Relaxed structures from a DFT study of hexafluorobutadiene adsorbed on amorphous Al2O3 with 7.2 F per nm²

They can include metastable forms and reference structures, such as a clean host or a free molecule. Learned potentials proposed many of the starting structures, and made any amorphous part.

A slab (Al36C4F14H6O53), relaxed in r2SCAN+rVV10 with the first 52 atoms held:
113
Lattice="10.3634 0 0 -0.0736 10.699 0 0 0 32" pbc="T T F"
H 0.559 4.656 5
H 9.607 0.713 5.199
H 5.632 10.403 5.731
O 0.467 5.129 5.829
O 9.748 10.666 5.761
H 9.216 6.821 6.071
O 5.081 10.394 6.52
H 5.85 3.325 6.611
H 1.074 0.032 6.696
O 8.667 6.339 6.703
O 9.895 2.857 6.856
O 7.309 9.059 6.923
O 7.394 1.112 7.008
O 5.21 2.731 7.013
O 2.407 3.369 7.13
Al 9.449 4.684 7.081
Al 1.776 5.05 7.104
O 2.843 6.349 7.106
Al 8.641 10.293 7.097
O 1.708 0.529 7.281
Al 1.059 2.227 7.485
Al 5.694 1.061 7.626
O 7.882 4.029 7.639
O 9.609 8.793 7.656
Al 8.473 2.212 7.85
Al 5.698 9.097 7.78
Al 8.071 7.673 7.858
O 3.776 9.044 8.201
Al 3.864 3.176 8.336
O 0.419 4.942 8.326
O 9.387 0.712 8.424
Al 3.141 7.388 8.432
O 4.031 1.361 8.509
O 6.329 7.542 8.528
Al 2.936 10.63 8.5
O 5.972 10.427 8.972
Al 6.879 4.149 9.114
O 0.801 2.328 9.245
O 5.134 4.168 9.174
Al 10.305 8.272 9.16
O 1.593 7.613 9.329
O 9.011 7.104 9.36
O 7.605 2.534 9.503
O 2.728 4.054 9.619
Al 0.226 0.58 9.739
O 4.096 6.629 9.674
Al 0.954 4.024 9.782
O 1.936 10.629 9.955
O 7.274 5.504 10.122
Al 5.875 6.843 10.183
O 9.971 9.604 10.252
Al 4.009 4.947 10.604
Al 8.879 5.944 10.706
Al 5.889 10.093 10.681
O 10.068 4.607 10.89
Al 8.13 1.843 11.043
Al 1.987 7.233 11.044
O 9.807 1.268 11.225
O 6.34 8.379 11.209
O 7.003 0.571 11.466
O 2.486 5.62 11.537
O 5.214 5.715 11.643
O 0.304 7.428 11.654
Al 2.597 10.426 11.687
O 4.453 10.551 11.653
Al 10.075 9.135 11.902
O 2.766 8.522 11.983
O 8.047 3.244 12.109
O 2.291 1.43 12.323
O 5.201 2.507 12.297
O 8.61 5.9 12.531
O 0.897 10.18 12.588
Al 9.554 4.275 12.713
Al 0.443 1.199 12.751
Al 5.734 0.695 12.931
F 0.424 3.004 12.93
O 8.838 8.51 12.939
Al 7.054 8.493 12.958
Al 3.603 2.33 13.052
Al 6.626 3.168 13.185
Al 2.261 5.218 13.277
Al 5.14 5.963 13.375
Al 9.97 6.962 13.358
O 0.55 5.431 13.476
O 3.2 3.864 13.631
Al 2.762 8.136 13.727
O 6.589 10.001 13.671
O 6.487 7.059 13.802
O 3.471 6.515 13.86
F 4.26 1.025 14.046
O 9.504 1.177 14.035
O 6.176 4.651 13.993
O 6.805 1.685 14.07
F 1.061 7.873 14.155
Al 7.677 5.653 14.271
O 8.715 4.092 14.4
F 3.425 9.312 14.646
Al 7.904 0.396 14.65
F 9 6.731 14.854
Al 9.401 2.624 15.14
F 8.259 9.894 15.72
F 0.495 2.932 15.855
F 8.261 1.799 16.128
F 4.511 2.892 16.185
F 7.2 5.784 16.235
C 4.146 4.087 16.557
F 2.858 4.237 16.598
C 5.009 5.047 16.907
C 6.421 4.885 16.995
F 4.51 6.258 17.242
C 7.144 4.049 17.738
F 8.446 4.01 17.715
F 6.624 3.186 18.556

A slab (Al36C4F14H6O53), relaxed in r2SCAN+rVV10 with the first 52 atoms held:
113
Lattice="10.3634 0 0 -0.0736 10.699 0 0 0 32" pbc="T T F"
H 0.559 4.656 5
H 9.607 0.713 5.199
H 5.632 10.403 5.731
O 0.467 5.129 5.829
O 9.748 10.666 5.761
H 9.216 6.821 6.071
O 5.081 10.394 6.52
H 5.85 3.325 6.611
H 1.074 0.032 6.696
O 8.667 6.339 6.703
O 9.895 2.857 6.856
O 7.309 9.059 6.923
O 7.394 1.112 7.008
O 5.21 2.731 7.013
O 2.407 3.369 7.13
Al 9.449 4.684 7.081
Al 1.776 5.05 7.104
O 2.843 6.349 7.106
Al 8.641 10.293 7.097
O 1.708 0.529 7.281
Al 1.059 2.227 7.485
Al 5.694 1.061 7.626
O 7.882 4.029 7.639
O 9.609 8.793 7.656
Al 8.473 2.212 7.85
Al 5.698 9.097 7.78
Al 8.071 7.673 7.858
O 3.776 9.044 8.201
Al 3.864 3.176 8.336
O 0.419 4.942 8.326
O 9.387 0.712 8.424
Al 3.141 7.388 8.432
O 4.031 1.361 8.509
O 6.329 7.542 8.528
Al 2.936 10.63 8.5
O 5.972 10.427 8.972
Al 6.879 4.149 9.114
O 0.801 2.328 9.245
O 5.134 4.168 9.174
Al 10.305 8.272 9.16
O 1.593 7.613 9.329
O 9.011 7.104 9.36
O 7.605 2.534 9.503
O 2.728 4.054 9.619
Al 0.226 0.58 9.739
O 4.096 6.629 9.674
Al 0.954 4.024 9.782
O 1.936 10.629 9.955
O 7.274 5.504 10.122
Al 5.875 6.843 10.183
O 9.971 9.604 10.252
Al 4.009 4.947 10.604
Al 8.878 5.94 10.703
Al 5.891 10.094 10.682
O 10.069 4.604 10.89
Al 8.132 1.841 11.045
Al 1.992 7.238 11.041
O 9.811 1.267 11.229
O 6.342 8.38 11.207
O 7.015 0.559 11.47
O 2.483 5.627 11.53
O 5.215 5.714 11.642
O 0.308 7.433 11.651
Al 2.602 10.428 11.687
O 4.46 10.55 11.66
Al 10.076 9.139 11.902
O 2.77 8.527 11.982
O 8.052 3.24 12.113
O 2.3 1.425 12.331
O 5.222 2.49 12.305
O 8.613 5.897 12.527
O 0.901 10.178 12.59
Al 9.556 4.271 12.713
Al 0.451 1.199 12.755
Al 5.75 0.691 12.941
F 0.429 3.002 12.931
O 8.84 8.508 12.938
Al 7.055 8.491 12.952
Al 3.619 2.325 13.054
Al 6.637 3.163 13.201
Al 2.265 5.22 13.268
Al 9.973 6.958 13.339
Al 5.136 5.95 13.377
O 0.554 5.429 13.474
O 3.22 3.873 13.587
Al 2.763 8.137 13.724
O 6.602 9.995 13.687
O 6.489 7.056 13.793
O 3.47 6.518 13.856
O 6.175 4.647 13.999
F 4.273 1.027 14.059
O 9.525 1.17 14.052
O 6.827 1.678 14.079
F 1.061 7.872 14.154
Al 7.67 5.645 14.272
O 8.715 4.09 14.401
Al 7.921 0.395 14.674
F 3.425 9.298 14.665
F 9.006 6.729 14.84
Al 9.402 2.627 15.154
F 8.247 9.857 15.736
F 0.483 2.979 15.874
F 8.288 1.755 16.134
F 7.115 5.781 16.208
F 6.046 8.184 16.615
F -0.045 7.814 17.084
C 7.69 6.646 17.188
C 7.065 7.814 17.328
C 8.858 6.15 17.824
C 10.06 6.734 17.764
F 7.405 8.689 18.223
F 0.738 6.296 18.415
F 8.746 5.007 18.536

A slab (Al36C4F14H6O53), relaxed in r2SCAN+rVV10 with the first 52 atoms held:
113
Lattice="10.3634 0 0 -0.0736 10.699 0 0 0 32" pbc="T T F"
H 0.559 4.656 5
H 9.607 0.713 5.199
H 5.632 10.403 5.731
O 0.467 5.129 5.829
O 9.748 10.666 5.761
H 9.216 6.821 6.071
O 5.081 10.394 6.52
H 5.85 3.325 6.611
H 1.074 0.032 6.696
O 8.667 6.339 6.703
O 9.895 2.857 6.856
O 7.309 9.059 6.923
O 7.394 1.112 7.008
O 5.21 2.731 7.013
O 2.407 3.369 7.13
Al 9.449 4.684 7.081
Al 1.776 5.05 7.104
O 2.843 6.349 7.106
Al 8.641 10.293 7.097
O 1.708 0.529 7.281
Al 1.059 2.227 7.485
Al 5.694 1.061 7.626
O 7.882 4.029 7.639
O 9.609 8.793 7.656
Al 8.473 2.212 7.85
Al 5.698 9.097 7.78
Al 8.071 7.673 7.858
O 3.776 9.044 8.201
Al 3.864 3.176 8.336
O 0.419 4.942 8.326
O 9.387 0.712 8.424
Al 3.141 7.388 8.432
O 4.031 1.361 8.509
O 6.329 7.542 8.528
Al 2.936 10.63 8.5
O 5.972 10.427 8.972
Al 6.879 4.149 9.114
O 0.801 2.328 9.245
O 5.134 4.168 9.174
Al 10.305 8.272 9.16
O 1.593 7.613 9.329
O 9.011 7.104 9.36
O 7.605 2.534 9.503
O 2.728 4.054 9.619
Al 0.226 0.58 9.739
O 4.096 6.629 9.674
Al 0.954 4.024 9.782
O 1.936 10.629 9.955
O 7.274 5.504 10.122
Al 5.875 6.843 10.183
O 9.971 9.604 10.252
Al 4.009 4.947 10.604
Al 8.878 5.945 10.707
Al 5.893 10.092 10.683
O 10.066 4.606 10.889
Al 8.131 1.841 11.043
Al 1.986 7.239 11.043
O 9.81 1.268 11.224
O 6.342 8.377 11.212
O 7.012 0.564 11.473
O 2.483 5.629 11.53
O 5.217 5.71 11.64
O 0.303 7.43 11.655
Al 2.601 10.424 11.685
O 4.458 10.548 11.657
Al 10.073 9.136 11.903
O 2.769 8.523 11.986
O 8.05 3.236 12.115
O 2.298 1.425 12.322
O 5.224 2.488 12.309
O 8.61 5.897 12.532
O 0.9 10.178 12.587
Al 0.45 1.2 12.745
Al 9.556 4.273 12.711
Al 5.745 0.689 12.941
F 0.432 3.005 12.918
O 8.838 8.506 12.943
Al 3.615 2.323 13.046
Al 7.053 8.488 12.963
Al 6.641 3.16 13.203
Al 2.261 5.219 13.266
Al 5.137 5.948 13.371
Al 9.969 6.96 13.358
O 0.551 5.43 13.474
O 3.22 3.874 13.575
Al 2.765 8.133 13.728
O 6.599 9.999 13.68
O 6.483 7.051 13.802
O 3.472 6.511 13.863
O 9.515 1.177 14.029
O 6.176 4.645 14.005
F 4.26 1.016 14.05
O 6.806 1.682 14.105
F 1.063 7.871 14.155
Al 7.678 5.648 14.277
O 8.719 4.085 14.399
Al 7.925 0.395 14.663
F 3.434 9.29 14.668
F 9.001 6.724 14.857
Al 9.428 2.626 15.139
F 8.271 9.878 15.72
F 0.54 2.947 15.812
F 8.315 1.778 16.134
F 4.496 3.001 16.075
F 7.21 5.779 16.248
F 4.996 7.207 16.62
C 5.509 2.824 16.88
C 6.113 5.186 16.916
C 5.076 6 17.102
F 5.639 1.592 17.263
C 6.29 3.827 17.297
F 4.009 5.651 17.762
F 7.318 3.55 18.122

A slab (Al36C4F14H6O53), relaxed in r2SCAN+rVV10 with the first 52 atoms held:
113
Lattice="10.3634 0 0 -0.0736 10.699 0 0 0 32" pbc="T T F"
H 0.559 4.656 5
H 9.607 0.713 5.199
H 5.632 10.403 5.731
O 0.467 5.129 5.829
O 9.748 10.666 5.761
H 9.216 6.821 6.071
O 5.081 10.394 6.52
H 5.85 3.325 6.611
H 1.074 0.032 6.696
O 8.667 6.339 6.703
O 9.895 2.857 6.856
O 7.309 9.059 6.923
O 7.394 1.112 7.008
O 5.21 2.731 7.013
O 2.407 3.369 7.13
Al 9.449 4.684 7.081
Al 1.776 5.05 7.104
O 2.843 6.349 7.106
Al 8.641 10.293 7.097
O 1.708 0.529 7.281
Al 1.059 2.227 7.485
Al 5.694 1.061 7.626
O 7.882 4.029 7.639
O 9.609 8.793 7.656
Al 8.473 2.212 7.85
Al 5.698 9.097 7.78
Al 8.071 7.673 7.858
O 3.776 9.044 8.201
Al 3.864 3.176 8.336
O 0.419 4.942 8.326
O 9.387 0.712 8.424
Al 3.141 7.388 8.432
O 4.031 1.361 8.509
O 6.329 7.542 8.528
Al 2.936 10.63 8.5
O 5.972 10.427 8.972
Al 6.879 4.149 9.114
O 0.801 2.328 9.245
O 5.134 4.168 9.174
Al 10.305 8.272 9.16
O 1.593 7.613 9.329
O 9.011 7.104 9.36
O 7.605 2.534 9.503
O 2.728 4.054 9.619
Al 0.226 0.58 9.739
O 4.096 6.629 9.674
Al 0.954 4.024 9.782
O 1.936 10.629 9.955
O 7.274 5.504 10.122
Al 5.875 6.843 10.183
O 9.971 9.604 10.252
Al 4.009 4.947 10.604
Al 8.884 5.942 10.688
Al 5.891 10.094 10.68
O 10.066 4.602 10.886
Al 8.137 1.839 11.044
Al 1.98 7.242 11.046
O 9.817 1.268 11.239
O 6.344 8.38 11.207
O 7.014 0.562 11.468
O 2.472 5.629 11.529
O 5.21 5.71 11.65
O 0.294 7.43 11.655
Al 2.601 10.433 11.682
O 4.461 10.549 11.652
Al 10.071 9.14 11.906
O 2.76 8.529 11.986
O 8.039 3.249 12.097
O 2.304 1.435 12.293
O 5.217 2.505 12.304
O 8.607 5.903 12.502
O 0.898 10.178 12.595
Al 9.561 4.259 12.694
Al 0.463 1.199 12.784
Al 5.748 0.699 12.93
F 0.44 3.008 12.941
O 8.834 8.503 12.95
Al 7.045 8.5 12.956
Al 3.608 2.326 13.052
Al 6.632 3.17 13.204
Al 2.244 5.222 13.268
Al 5.095 5.947 13.386
Al 9.96 6.967 13.368
O 0.528 5.428 13.474
O 3.222 3.886 13.576
Al 2.743 8.149 13.732
O 6.597 10.004 13.684
O 6.465 7.053 13.778
O 3.441 6.524 13.86
F 4.288 1.021 14.039
O 9.495 1.208 14.049
O 6.162 4.66 14.021
O 6.816 1.687 14.078
Al 7.667 5.654 14.112
F 1.041 7.861 14.146
O 8.667 4.098 14.356
Al 7.912 0.403 14.664
F 3.436 9.304 14.656
F 8.918 6.689 14.857
F 1.836 0.991 14.978
Al 9.347 2.659 15.15
F 8.292 9.894 15.72
F 0.371 3.108 15.929
F 8.257 1.783 16.147
C 1.889 0.774 16.335
F 0.904 9.279 16.386
F 3.49 2.457 16.467
C 0.88 10.539 16.875
C 2.765 1.512 17.008
C 0.06 0.117 17.827
F 2.974 1.407 18.295
F 10.273 1.302 18.362
F 9.561 9.93 18.362
